Relaxed crystal structures

Ca8Mg (I4/mmm), relaxed in r2SCAN:
{"group": "I4/mmm", "cell": {"a": 11.611, "c": 5.35}, "sites": [["Ca", "8h", 0.3401, 0.3401, 0], ["Ca", "8i", 0.3285, 0, 0], ["Mg", "2a", 0, 0, 0]]}

Ca2Al3 (Fdd2), relaxed in r2SCAN:
{"group": "Fdd2", "cell": {"a": 10.09, "b": 15.88, "c": 6.088}, "sites": [["Ca", "16b", 0.08, 0.2004, 0], ["Al", "8a", 0, 0, 0.229], ["Al", "16b", 0.0765, 0.1242, 0.5054]]}

CaAlGe2 (P-3m1), relaxed in r2SCAN:
{"group": "P-3m1", "cell": {"a": 4.121, "c": 11.964}, "sites": [["Ca", "2c", 0, 0, 0.2014], ["Al", "2d", "1/3", "2/3", 0.424], ["Ge", "2d", "1/3", "2/3", 0.0424], ["Ge", "2d", "1/3", "2/3", 0.6429]]}

CaZnGe2 (P-3m1), relaxed in r2SCAN:
{"group": "P-3m1", "cell": {"a": 4.038, "c": 12.327}, "sites": [["Ca", "2c", 0, 0, 0.2039], ["Zn", "2d", "1/3", "2/3", 0.4373], ["Ge", "2d", "1/3", "2/3", 0.0411], ["Ge", "2d", "1/3", "2/3", 0.642]]}

Ca2Al3 (R-3m), relaxed in r2SCAN:
{"group": "R-3m", "cell": {"a": 5.652, "c": 38.327}, "sites": [["Ca", "6c", 0, 0, 0.3485], ["Ca", "6c", 0, 0, 0.4385], ["Ca", "6c", 0, 0, 0.1955], ["Al", "3a", 0, 0, 0], ["Al", "6c", 0, 0, 0.1145], ["Al", "18h", 0.8293, 0.1707, 0.0592]]}
